Relaxed structures from a DFT study of these cases:
- tricarbonyl(2,3-dimethylbutadiene)ruthenium adsorbed on a full inhibitor layer of acetic acid (bound by AcOH → C2H3O2* + ½ H2; 6.7 per nm²) on bare Cu(111)
- the reaction [C2H3O2]* + Ru(dmbd)(CO)3 → [C2H3O2]Ru(dmbd)(CO)2* + CO (Ru(dmbd)(CO)3 = tricarbonyl(2,3-dimethylbutadiene)ruthenium) at a full inhibitor layer of acetic acid (bound by AcOH → C2H3O2* + ½ H2; 6.7 per nm²) on bare Cu(111)
- the reaction Ru(dmbd)(CO)3 → Ru(dmbd)(CO)2* + CO* (Ru(dmbd)(CO)3 = tricarbonyl(2,3-dimethylbutadiene)ruthenium) at a full inhibitor layer of acetic acid (bound by AcOH → C2H3O2* + ½ H2; 6.7 per nm²) on bare Cu(111)
- tricarbonyl(2,3-dimethylbutadiene)ruthenium adsorbed on a full inhibitor layer of acetic acid (bound by AcOH → C2H3O2* + ½ H2; 6.7 per nm²), less one molecule per cell, on bare Cu(111)
- the reaction [C2H3O2]* + Ru(dmbd)(CO)3 → [C2H3O2]Ru(dmbd)(CO)2* + CO (Ru(dmbd)(CO)3 = tricarbonyl(2,3-dimethylbutadiene)ruthenium) at a full inhibitor layer of acetic acid (bound by AcOH → C2H3O2* + ½ H2; 6.7 per nm²), less one molecule per cell, on bare Cu(111)
- the reaction Ru(dmbd)(CO)3 → Ru(dmbd)(CO)2* + CO* (Ru(dmbd)(CO)3 = tricarbonyl(2,3-dimethylbutadiene)ruthenium) at a full inhibitor layer of acetic acid (bound by AcOH → C2H3O2* + ½ H2; 6.7 per nm²), less one molecule per cell, on bare Cu(111)

They can include metastable forms and reference structures, such as a clean host or a free molecule. Learned potentials proposed many of the starting structures, and made any amorphous part.

A slab (C29Cu108H40O23Ru), relaxed in r2SCAN+rVV10 with the first 54 atoms held:
201
Lattice="13.0813 0 0 -6.5407 11.3288 0 0 0 30" pbc="T T F"
Cu 2.907 0 6
Cu 7.267 0 6
Cu 11.628 0 6
Cu 0.727 1.259 6
Cu 5.087 1.259 6
Cu 9.448 1.259 6
Cu -1.454 2.518 6
Cu 2.907 2.518 6
Cu 7.267 2.518 6
Cu 0.727 3.776 6
Cu 5.087 3.776 6
Cu 9.448 3.776 6
Cu -1.454 5.035 6
Cu 2.907 5.035 6
Cu 7.267 5.035 6
Cu -3.634 6.294 6
Cu 0.727 6.294 6
Cu 5.087 6.294 6
Cu -1.454 7.553 6
Cu 2.907 7.553 6
Cu 7.267 7.553 6
Cu -3.634 8.811 6
Cu 0.727 8.811 6
Cu 5.087 8.811 6
Cu -5.814 10.07 6
Cu -1.453 10.07 6
Cu 2.907 10.07 6
Cu 1.454 0 8.056
Cu 5.814 0 8.056
Cu 10.174 0 8.056
Cu -0.727 1.259 8.056
Cu 3.634 1.259 8.056
Cu 7.994 1.259 8.056
Cu 1.454 2.518 8.056
Cu 5.814 2.518 8.056
Cu 10.174 2.518 8.056
Cu -0.727 3.776 8.056
Cu 3.634 3.776 8.056
Cu 7.994 3.776 8.056
Cu -2.907 5.035 8.056
Cu 1.454 5.035 8.056
Cu 5.814 5.035 8.056
Cu -0.727 6.294 8.056
Cu 3.634 6.294 8.056
Cu 7.994 6.294 8.056
Cu -2.907 7.553 8.056
Cu 1.454 7.553 8.056
Cu 5.814 7.553 8.056
Cu -5.087 8.811 8.056
Cu -0.727 8.811 8.056
Cu 3.634 8.811 8.056
Cu -2.907 10.07 8.056
Cu 1.454 10.07 8.056
Cu 5.814 10.07 8.056
Cu 6.513 1.242 10.068
Cu 10.903 1.242 10.133
Cu 4.342 2.49 10.142
Cu 8.734 2.502 10.079
Cu 2.16 3.735 10.086
Cu 6.542 3.746 10.08
Cu 10.897 3.758 10.14
Cu -0.019 5.002 10.121
Cu 4.361 5.013 10.077
Cu 8.692 5.01 10.084
Cu -2.183 6.273 10.072
Cu 2.159 6.286 10.089
Cu 6.518 6.284 10.125
Cu -0.006 7.536 10.056
Cu 4.349 7.539 10.136
Cu 8.692 7.561 10.083
Cu -2.209 8.805 10.128
Cu 2.195 8.801 10.083
Cu -0.025 10.047 10.053
Cu -2.204 11.314 10.126
Cu 2.198 11.312 10.093
Cu 2.167 1.246 10.157
Cu -0.001 2.488 10.166
Cu 6.532 8.796 10.153
Cu -4.384 10.051 10.166
Cu 4.361 10.061 10.155
Cu 6.538 11.311 10.188
Cu 2.898 5.028 12.018
Cu 9.437 6.269 12.007
Cu 0.721 8.814 12.026
Cu 0.708 11.282 12.013
Cu 9.422 1.254 12.131
Cu 7.278 2.437 12.058
Cu 5.121 3.744 12.096
Cu 9.41 3.801 12.131
Cu 7.244 4.983 12.128
Cu 0.708 6.294 12.105
Cu -1.442 7.536 12.069
Cu 2.846 7.52 12.146
Cu -1.431 10.038 12.14
Cu 11.583 0.001 12.209
Cu 0.752 1.246 12.248
Cu 5.111 1.238 12.178
Cu 11.62 2.523 12.168
Cu 2.938 2.551 12.197
Cu 0.726 3.793 12.164
Cu -1.513 5.028 12.174
Cu 5.017 6.27 12.16
Cu 7.265 7.473 12.166
Cu -3.621 8.749 12.198
Cu 5.059 8.779 12.16
Cu 7.25 10.014 12.238
Cu 2.853 10.054 12.171
Cu -3.623 11.293 12.152
O 6.157 4.162 13.844
O -0.322 7.15 13.763
O 8.424 1.728 13.865
O 1.122 4.29 14.044
O -0.913 10.173 14.029
O 2.926 0.007 14.084
O 5.52 1.09 14.114
O 11.56 2.465 14.109
O 3.102 3.232 14.106
O 9.033 3.871 14.094
O 4.862 5.96 14.129
O 7.71 6.935 14.059
O 2.511 7.6 14.082
O -3.442 8.086 14.084
O 5.125 8.754 14.094
O 2.335 9.842 14.075
O 11.371 0.231 14.153
O 1.058 1.238 14.215
O -1.612 5.371 14.157
O 7.124 9.759 14.199
C 8.63 2.785 14.561
C 2.159 3.882 14.64
C 5.543 5.017 14.579
C -0.898 6.312 14.552
C 8.758 7.365 14.628
C -0.884 11.282 14.637
C 2.044 0.64 14.722
C 11.488 1.359 14.705
C 2.421 8.719 14.652
C 6.111 9.221 14.719
C 8.326 2.67 16.022
H 9.444 5.936 16.003
C -0.659 6.53 16.013
C 8.986 6.929 16.049
H 7.249 2.525 16.12
C 2.279 4.252 16.093
C 5.674 4.848 16.061
H 2.589 5.3 16.132
C -0.597 11.214 16.113
C 2.237 0.686 16.214
C 11.542 1.376 16.209
H 0.417 6.479 16.186
C 2.375 8.73 16.157
C 6.057 9.11 16.22
H 0.484 11.087 16.218
H 5.376 3.836 16.337
H 6.725 4.967 16.328
H -0.987 7.538 16.272
H 3.239 1.068 16.417
H 8.814 1.789 16.432
H 12.512 0.975 16.508
H 5.714 8.112 16.494
H 1.33 8.788 16.472
H 2.895 9.609 16.534
H -1.092 10.345 16.547
H 10.774 0.718 16.615
H 5.642 0.799 16.62
H 11.43 2.387 16.595
H 3.02 3.641 16.6
H 8.638 3.561 16.564
H 1.306 4.165 16.577
H 5.069 5.58 16.59
H -1.175 5.787 16.616
H 8.04 6.849 16.581
H -3.421 7.61 16.563
H 2.819 7.822 16.561
H 5.324 9.83 16.589
H -4.356 10.998 16.606
H 1.499 1.318 16.702
H 7.025 9.321 16.67
H 8.61 0.024 17.911
O 5.976 2.457 18.677
H 10.185 0.069 18.82
O 10.432 3.882 18.821
C 9.105 0.144 18.867
H 0.121 10.434 18.882
C 6.957 2.243 19.232
C 9.722 3.136 19.322
H 0.813 9.123 19.829
C 0.585 10.194 19.839
C 1.855 10.971 20.011
Ru 8.58 1.849 20.16
H 10.949 0.524 20.587
H -0.14 10.374 20.631
C 10.144 0.766 21.27
C 2.403 11.302 21.284
C 8.072 2.884 21.682
H 10.479 1.145 22.229
H 0.672 10.859 22.515
O 7.799 3.482 22.621
C 1.758 10.901 22.576
H 2.115 9.908 22.869
H 8.574 0.264 23.371

A slab (C29Cu108H40O23Ru), relaxed in r2SCAN+rVV10 with the first 54 atoms held:
201
Lattice="13.0813 0 0 -6.5407 11.3288 0 0 0 30" pbc="T T F"
Cu 2.907 0 6
Cu 7.267 0 6
Cu 11.628 0 6
Cu 0.727 1.259 6
Cu 5.087 1.259 6
Cu 9.448 1.259 6
Cu -1.454 2.518 6
Cu 2.907 2.518 6
Cu 7.267 2.518 6
Cu 0.727 3.776 6
Cu 5.087 3.776 6
Cu 9.448 3.776 6
Cu -1.454 5.035 6
Cu 2.907 5.035 6
Cu 7.267 5.035 6
Cu -3.634 6.294 6
Cu 0.727 6.294 6
Cu 5.087 6.294 6
Cu -1.454 7.553 6
Cu 2.907 7.553 6
Cu 7.267 7.553 6
Cu -3.634 8.811 6
Cu 0.727 8.811 6
Cu 5.087 8.811 6
Cu -5.814 10.07 6
Cu -1.453 10.07 6
Cu 2.907 10.07 6
Cu 1.454 0 8.056
Cu 5.814 0 8.056
Cu 10.174 0 8.056
Cu -0.727 1.259 8.056
Cu 3.634 1.259 8.056
Cu 7.994 1.259 8.056
Cu 1.454 2.518 8.056
Cu 5.814 2.518 8.056
Cu 10.174 2.518 8.056
Cu -0.727 3.776 8.056
Cu 3.634 3.776 8.056
Cu 7.994 3.776 8.056
Cu -2.907 5.035 8.056
Cu 1.454 5.035 8.056
Cu 5.814 5.035 8.056
Cu -0.727 6.294 8.056
Cu 3.634 6.294 8.056
Cu 7.994 6.294 8.056
Cu -2.907 7.553 8.056
Cu 1.454 7.553 8.056
Cu 5.814 7.553 8.056
Cu -5.087 8.811 8.056
Cu -0.727 8.811 8.056
Cu 3.634 8.811 8.056
Cu -2.907 10.07 8.056
Cu 1.454 10.07 8.056
Cu 5.814 10.07 8.056
Cu 6.518 1.244 10.065
Cu 10.901 1.241 10.135
Cu 4.35 2.487 10.136
Cu 8.736 2.504 10.08
Cu 2.173 3.732 10.086
Cu 6.539 3.751 10.078
Cu 10.899 3.759 10.144
Cu -0.016 5.004 10.11
Cu 4.342 5.014 10.099
Cu 8.69 5.009 10.085
Cu -2.181 6.269 10.075
Cu 2.163 6.285 10.091
Cu 6.514 6.282 10.125
Cu -0.007 7.543 10.051
Cu 4.349 7.54 10.136
Cu 8.69 7.557 10.084
Cu -2.212 8.804 10.126
Cu 2.194 8.803 10.082
Cu -0.026 10.051 10.055
Cu -2.204 11.312 10.126
Cu 2.199 11.314 10.092
Cu 2.168 1.242 10.154
Cu -0.001 2.483 10.152
Cu 6.531 8.793 10.153
Cu -4.385 10.048 10.166
Cu 4.362 10.06 10.156
Cu 6.538 11.307 10.186
Cu 9.445 6.261 12.004
Cu 0.719 8.825 12.029
Cu 0.714 11.289 12.013
Cu 9.423 1.263 12.137
Cu 7.281 2.444 12.053
Cu 5.119 3.739 12.097
Cu 0.725 3.76 12.124
Cu 9.421 3.804 12.136
Cu 2.865 5.028 12.064
Cu 7.243 4.981 12.134
Cu 0.686 6.32 12.078
Cu -1.456 7.536 12.067
Cu 2.843 7.536 12.141
Cu -1.432 10.034 12.141
Cu 11.588 0 12.21
Cu 0.762 1.245 12.243
Cu 5.127 1.228 12.172
Cu -1.45 2.519 12.169
Cu 2.971 2.52 12.191
Cu -1.488 5.021 12.19
Cu 5.007 6.266 12.161
Cu 7.264 7.467 12.167
Cu -3.627 8.744 12.201
Cu 5.06 8.779 12.162
Cu 7.251 10.013 12.236
Cu 2.856 10.064 12.17
Cu -3.62 11.284 12.157
O -0.316 7.195 13.75
O 1.6 4.576 13.806
O 8.475 1.719 13.892
O 6.18 4.17 13.851
O -0.936 10.154 14.04
O 2.92 0.005 14.091
O 5.552 1.074 14.102
O 11.59 2.461 14.114
O 9.064 3.871 14.097
O 4.833 5.932 14.125
O 7.691 6.926 14.067
O 2.516 7.625 14.078
O -3.438 8.039 14.076
O 5.137 8.74 14.098
O 2.345 9.867 14.077
O 11.385 0.228 14.155
O 1.06 1.25 14.212
O 3.196 3.058 14.187
O -1.458 5.326 14.187
O 7.133 9.752 14.196
C 8.658 2.787 14.573
C 2.359 3.896 14.586
C 5.523 4.998 14.58
C -0.826 6.333 14.558
C 8.758 7.324 14.624
C -0.879 11.267 14.636
C 2.034 0.635 14.725
C 11.5 1.355 14.707
C 2.439 8.742 14.65
C 6.13 9.199 14.719
H 9.534 5.894 15.947
C 8.321 2.695 16.029
C 2.197 4.18 16.049
C -0.605 6.607 16.014
C 9.013 6.853 16.029
H 7.245 2.534 16.103
C 5.593 4.798 16.063
C -0.589 11.213 16.112
C 2.194 0.646 16.221
C 11.53 1.373 16.213
H 2.411 5.238 16.214
H 0.47 6.617 16.194
H -0.985 7.605 16.238
C 2.432 8.755 16.156
C 6.102 9.065 16.219
H 0.497 11.134 16.215
H 5.292 3.776 16.299
H 1.153 4.005 16.317
H 6.628 4.918 16.385
H 3.215 0.947 16.46
H 12.501 0.989 16.53
H 8.814 1.83 16.467
H 5.623 8.126 16.494
H 1.407 8.914 16.503
H 3.042 9.583 16.512
H -1.048 10.327 16.549
H 10.764 0.704 16.605
H 5.616 0.788 16.616
H 11.395 2.382 16.596
H 8.604 3.601 16.561
H 4.956 5.511 16.58
H -1.088 5.859 16.638
H 8.077 6.696 16.56
H -3.433 7.556 16.563
H 2.805 7.812 16.551
H 7.105 9.125 16.636
H 5.503 9.885 16.623
H -4.491 10.959 16.591
H 1.489 1.32 16.701
H 2.854 3.561 16.654
H 8.586 0.017 17.886
O 5.983 2.486 18.684
H 10.162 0.031 18.793
C 9.084 0.125 18.843
O 10.477 3.836 18.821
H 0.079 10.457 18.864
C 6.965 2.253 19.231
C 9.752 3.103 19.319
H 0.754 9.127 19.798
C 0.544 10.202 19.816
C 1.828 10.957 19.985
Ru 8.587 1.829 20.147
H 10.939 0.468 20.556
H -0.172 10.389 20.614
C 10.141 0.717 21.244
C 2.389 11.27 21.258
C 8.084 2.848 21.682
H 10.486 1.083 22.205
H 0.656 10.857 22.496
C 1.743 10.869 22.55
O 7.802 3.433 22.626
H 2.076 9.864 22.828
H 8.583 0.214 23.352

A slab (C29Cu108H40O23Ru), relaxed in r2SCAN+rVV10 with the first 54 atoms held:
201
Lattice="13.0813 0 0 -6.5407 11.3288 0 0 0 30" pbc="T T F"
Cu 2.907 0 6
Cu 7.267 0 6
Cu 11.628 0 6
Cu 0.727 1.259 6
Cu 5.087 1.259 6
Cu 9.448 1.259 6
Cu -1.454 2.518 6
Cu 2.907 2.518 6
Cu 7.267 2.518 6
Cu 0.727 3.776 6
Cu 5.087 3.776 6
Cu 9.448 3.776 6
Cu -1.454 5.035 6
Cu 2.907 5.035 6
Cu 7.267 5.035 6
Cu -3.634 6.294 6
Cu 0.727 6.294 6
Cu 5.087 6.294 6
Cu -1.454 7.553 6
Cu 2.907 7.553 6
Cu 7.267 7.553 6
Cu -3.634 8.811 6
Cu 0.727 8.811 6
Cu 5.087 8.811 6
Cu -5.814 10.07 6
Cu -1.453 10.07 6
Cu 2.907 10.07 6
Cu 1.454 0 8.056
Cu 5.814 0 8.056
Cu 10.174 0 8.056
Cu -0.727 1.259 8.056
Cu 3.634 1.259 8.056
Cu 7.994 1.259 8.056
Cu 1.454 2.518 8.056
Cu 5.814 2.518 8.056
Cu 10.174 2.518 8.056
Cu -0.727 3.776 8.056
Cu 3.634 3.776 8.056
Cu 7.994 3.776 8.056
Cu -2.907 5.035 8.056
Cu 1.454 5.035 8.056
Cu 5.814 5.035 8.056
Cu -0.727 6.294 8.056
Cu 3.634 6.294 8.056
Cu 7.994 6.294 8.056
Cu -2.907 7.553 8.056
Cu 1.454 7.553 8.056
Cu 5.814 7.553 8.056
Cu -5.087 8.811 8.056
Cu -0.727 8.811 8.056
Cu 3.634 8.811 8.056
Cu -2.907 10.07 8.056
Cu 1.454 10.07 8.056
Cu 5.814 10.07 8.056
Cu 0.001 7.53 10.039
Cu 2.161 1.244 10.137
Cu 6.502 1.234 10.053
Cu 10.901 1.258 10.141
Cu 8.741 2.507 10.069
Cu 2.14 3.749 10.093
Cu 6.53 3.768 10.054
Cu -0.032 5.016 10.095
Cu 4.351 5.017 10.093
Cu 8.71 5.007 10.106
Cu -2.184 6.261 10.06
Cu 2.173 6.271 10.115
Cu 6.523 6.292 10.124
Cu 4.351 7.545 10.135
Cu 8.714 7.537 10.114
Cu -2.209 8.809 10.11
Cu 2.201 8.796 10.078
Cu -0.025 10.047 10.051
Cu 4.366 10.067 10.148
Cu -2.208 11.315 10.133
Cu 2.194 11.312 10.09
Cu -0.02 2.497 10.163
Cu 4.342 2.496 10.15
Cu -2.179 3.779 10.173
Cu 6.547 8.787 10.165
Cu -4.385 10.046 10.171
Cu 6.542 11.308 10.183
Cu 7.244 2.457 11.977
Cu -1.466 7.516 11.991
Cu 0.72 8.81 12.004
Cu 0.697 11.297 12.015
Cu 9.393 1.252 12.126
Cu 5.141 3.746 12.11
Cu 0.636 3.824 12.123
Cu 2.905 4.997 12.088
Cu 7.262 4.976 12.118
Cu -3.566 6.202 12.056
Cu 0.701 6.279 12.073
Cu 5.045 6.283 12.143
Cu 5.069 8.793 12.147
Cu -1.432 10.041 12.133
Cu 11.586 0.029 12.189
Cu 5.101 1.248 12.211
Cu 0.74 1.277 12.229
Cu 2.906 2.543 12.155
Cu 11.581 2.549 12.196
Cu 9.396 3.752 12.157
Cu 2.843 7.51 12.165
Cu 7.312 7.451 12.195
Cu -3.612 8.745 12.188
Cu 2.854 10.05 12.153
Cu -3.635 11.312 12.155
Cu 7.253 10.023 12.255
O -0.483 7.087 13.649
O 2.902 3.79 13.918
O 6.085 4.167 13.917
O 8.545 1.482 13.967
O -0.937 10.127 14.034
O 2.899 0.049 14.099
O 11.473 0.319 14.146
O 0.729 4.311 14.071
O 4.917 6.064 14.105
O 7.775 7.018 14.125
O 2.428 7.621 14.104
O -3.455 8.293 14.117
O 5.092 8.81 14.079
O 2.382 9.869 14.064
O 5.496 1.041 14.17
O 1.094 1.372 14.21
O 9.01 3.657 14.206
O 7.086 9.816 14.24
O 11.512 2.547 14.261
O -1.993 5.593 14.262
C -1.066 6.398 14.542
C 8.52 2.543 14.63
C 1.859 4.108 14.581
C 5.507 5.084 14.6
C 2.038 0.711 14.729
C -4.32 7.579 14.688
C 2.411 8.755 14.659
C 6.067 9.261 14.73
C -0.951 11.217 14.674
C 11.581 1.376 14.788
Cu 10.652 4.051 15.354
H 6.798 2.297 15.763
C -0.609 6.684 15.939
C 7.852 2.496 15.967
H 0.478 6.653 15.959
C 2.034 4.314 16.057
C 5.565 4.977 16.097
C 2.196 0.72 16.227
H 2.421 5.328 16.197
C -4.136 7.334 16.165
H -0.915 7.711 16.16
C 2.384 8.794 16.164
C 5.984 9.077 16.223
C -0.805 11.091 16.17
C 11.775 1.258 16.275
H -3.515 6.441 16.275
H 5.335 3.963 16.42
H 6.585 5.203 16.415
H 5.858 8.012 16.426
H 0.231 10.819 16.389
H 12.345 0.358 16.484
H 3.19 1.099 16.468
H 7.947 3.432 16.509
H 2.77 3.618 16.454
H 1.35 8.701 16.502
H 2.772 9.742 16.528
H -1.45 10.288 16.525
H 8.243 1.664 16.555
H 1.084 4.22 16.581
H 4.882 5.688 16.555
H 2.957 7.962 16.573
H -3.617 8.172 16.629
H 5.093 9.581 16.598
H -4.395 11.019 16.584
H 5.499 0.691 16.684
H 1.44 1.326 16.717
H -0.786 2.128 16.673
H -1.028 6.004 16.676
H 7.993 7.15 16.655
H 6.869 9.455 16.731
H 10.803 1.164 16.768
C 10.474 3.954 17.08
O 10.272 3.85 18.21
O 2.659 11.131 18.863
O 6.37 3.283 19.067
C 9.229 0.915 19.167
C 7.462 3.049 19.357
Ru 9.206 2.64 19.915
H -1.101 4.872 20.444
H -1.006 2.548 20.498
H -2.595 5.756 20.786
C 11.124 2.458 21.011
C -1.914 4.992 21.16
C 10.49 3.676 21.413
H 11.027 1.564 21.615
H 8.636 5.713 21.798
C 8.573 2.268 21.879
C 9.151 3.605 21.878
H 7.508 2.214 22.081
H -1.476 5.366 22.09
H 7.294 4.626 22.168
H 9.125 1.447 22.329
C 8.359 4.799 22.321
H 8.511 4.972 23.391

A slab (C29Cu108H40O23Ru), relaxed in r2SCAN+rVV10 with the first 54 atoms held:
201
Lattice="13.0813 0 0 -6.5407 11.3288 0 0 0 30" pbc="T T F"
Cu 2.907 0 6
Cu 7.267 0 6
Cu 11.628 0 6
Cu 0.727 1.259 6
Cu 5.087 1.259 6
Cu 9.448 1.259 6
Cu -1.454 2.518 6
Cu 2.907 2.518 6
Cu 7.267 2.518 6
Cu 0.727 3.776 6
Cu 5.087 3.776 6
Cu 9.448 3.776 6
Cu -1.454 5.035 6
Cu 2.907 5.035 6
Cu 7.267 5.035 6
Cu -3.634 6.294 6
Cu 0.727 6.294 6
Cu 5.087 6.294 6
Cu -1.454 7.553 6
Cu 2.907 7.553 6
Cu 7.267 7.553 6
Cu -3.634 8.811 6
Cu 0.727 8.811 6
Cu 5.087 8.811 6
Cu -5.814 10.07 6
Cu -1.453 10.07 6
Cu 2.907 10.07 6
Cu 1.454 0 8.056
Cu 5.814 0 8.056
Cu 10.174 0 8.056
Cu -0.727 1.259 8.056
Cu 3.634 1.259 8.056
Cu 7.994 1.259 8.056
Cu 1.454 2.518 8.056
Cu 5.814 2.518 8.056
Cu 10.174 2.518 8.056
Cu -0.727 3.776 8.056
Cu 3.634 3.776 8.056
Cu 7.994 3.776 8.056
Cu -2.907 5.035 8.056
Cu 1.454 5.035 8.056
Cu 5.814 5.035 8.056
Cu -0.727 6.294 8.056
Cu 3.634 6.294 8.056
Cu 7.994 6.294 8.056
Cu -2.907 7.553 8.056
Cu 1.454 7.553 8.056
Cu 5.814 7.553 8.056
Cu -5.087 8.811 8.056
Cu -0.727 8.811 8.056
Cu 3.634 8.811 8.056
Cu -2.907 10.07 8.056
Cu 1.454 10.07 8.056
Cu 5.814 10.07 8.056
Cu -0.004 7.524 10.032
Cu -0.018 10.046 10.044
Cu 2.16 1.25 10.136
Cu 6.513 1.232 10.072
Cu 10.904 1.255 10.136
Cu 4.337 2.509 10.129
Cu 8.741 2.512 10.073
Cu 2.137 3.757 10.089
Cu 6.542 3.752 10.064
Cu -0.032 5.011 10.098
Cu 4.358 5.025 10.086
Cu 8.712 5.004 10.106
Cu -2.186 6.255 10.059
Cu 2.173 6.28 10.112
Cu 6.524 6.29 10.13
Cu 4.354 7.548 10.146
Cu 8.709 7.537 10.111
Cu -2.211 8.804 10.098
Cu 2.205 8.798 10.082
Cu -2.211 11.326 10.109
Cu 2.174 11.306 10.11
Cu -0.018 2.497 10.169
Cu -2.176 3.773 10.177
Cu 6.544 8.786 10.17
Cu -4.386 10.046 10.162
Cu 4.365 10.067 10.159
Cu 6.541 11.309 10.184
Cu 7.267 2.441 12.019
Cu -1.472 7.515 11.989
Cu 0.721 8.776 11.986
Cu 9.416 1.245 12.099
Cu 2.896 2.561 12.144
Cu 0.645 3.818 12.135
Cu 5.142 3.767 12.088
Cu 2.912 5.014 12.068
Cu 7.279 4.976 12.112
Cu -3.572 6.209 12.051
Cu 0.706 6.271 12.068
Cu -1.467 10.038 12.079
Cu 0.669 11.25 12.071
Cu -3.631 11.311 12.138
Cu 11.586 0.029 12.2
Cu 0.746 1.27 12.231
Cu 5.068 1.296 12.162
Cu 11.589 2.544 12.209
Cu 9.429 3.767 12.17
Cu 5.047 6.29 12.16
Cu 2.847 7.516 12.179
Cu 7.321 7.455 12.207
Cu -3.609 8.748 12.18
Cu 5.074 8.791 12.172
Cu 2.855 10.047 12.173
Cu 7.255 10.024 12.242
O -0.455 7.104 13.632
O 8.273 1.646 13.811
O -0.487 10.464 13.801
O 2.955 3.709 13.91
O 6.211 4.195 13.856
O 2.931 0.013 14.081
O 0.796 4.292 14.084
O 4.966 6.031 14.142
O 7.841 7.034 14.142
O 2.455 7.647 14.14
O -3.393 8.315 14.114
O 5.14 8.789 14.118
O 2.48 9.899 14.127
O 11.465 0.313 14.163
O 5.373 1.236 14.175
O 1.129 1.341 14.207
O 7.123 9.825 14.223
O 11.544 2.541 14.285
O 9.087 3.665 14.283
O -1.916 5.586 14.305
C 5.695 0.098 14.573
C 8.498 2.59 14.623
C 1.937 4.099 14.572
C 5.642 5.084 14.586
C -1.002 6.409 14.551
C 2.087 0.695 14.717
C -4.248 7.594 14.696
C 2.498 8.778 14.694
C 6.13 9.251 14.739
C 11.611 1.369 14.806
Cu -2.341 4.053 15.437
C -0.506 6.73 15.926
H 0.582 6.743 15.905
H 6.936 2.243 15.958
C 8.017 2.369 16.021
C 2.165 4.421 16.021
C -0.854 11.085 16.031
C 5.829 4.957 16.068
H 2.566 5.44 16.051
C 2.294 0.765 16.207
C -4.036 7.349 16.169
H -0.842 7.746 16.152
C 2.596 8.788 16.215
C 6.116 9.055 16.236
H -1.611 10.313 16.181
C 11.855 1.243 16.286
H 6.896 5.005 16.286
H -3.317 6.532 16.267
H 0.113 10.661 16.305
H 3.253 1.252 16.388
H 8.431 1.435 16.401
H 5.462 3.986 16.405
H 6.028 7.985 16.43
H 12.425 0.336 16.469
H 2.905 3.75 16.452
H 3.202 7.942 16.533
H 3.033 9.73 16.535
H 1.232 4.386 16.582
H 5.308 5.757 16.587
H -3.61 8.23 16.647
H 1.562 8.681 16.615
H -4.178 11.083 16.61
H 5.463 0.614 16.66
H 1.503 1.32 16.705
H -0.685 2.106 16.665
H 8.26 3.189 16.691
H -0.867 6.051 16.694
H 8.123 7.051 16.661
H 7.019 9.445 16.702
H 5.237 9.54 16.66
H 10.901 1.163 16.816
C 10.721 4.047 17.188
H 3.659 6.088 18.021
O 10.715 4.074 18.33
H 1.397 6.017 18.466
H 4.632 7.499 18.477
O -1.585 9.042 18.646
C -0.433 9.024 18.596
O 8.496 0.594 18.838
Ru 1.43 8.941 18.831
C 1.749 10.787 18.804
C 3.96 6.725 18.851
C 1.453 6.762 19.252
H 4.533 6.104 19.547
C 2.754 7.275 19.552
H 0.718 6.632 20.038
H 4.882 9.023 19.961
C 2.852 8.401 20.41
C 4.153 9.055 20.77
C 1.581 8.887 20.92
H 3.991 10.098 21.043
H 0.875 8.181 21.35
H 1.609 9.831 21.455
H 4.6 8.556 21.636
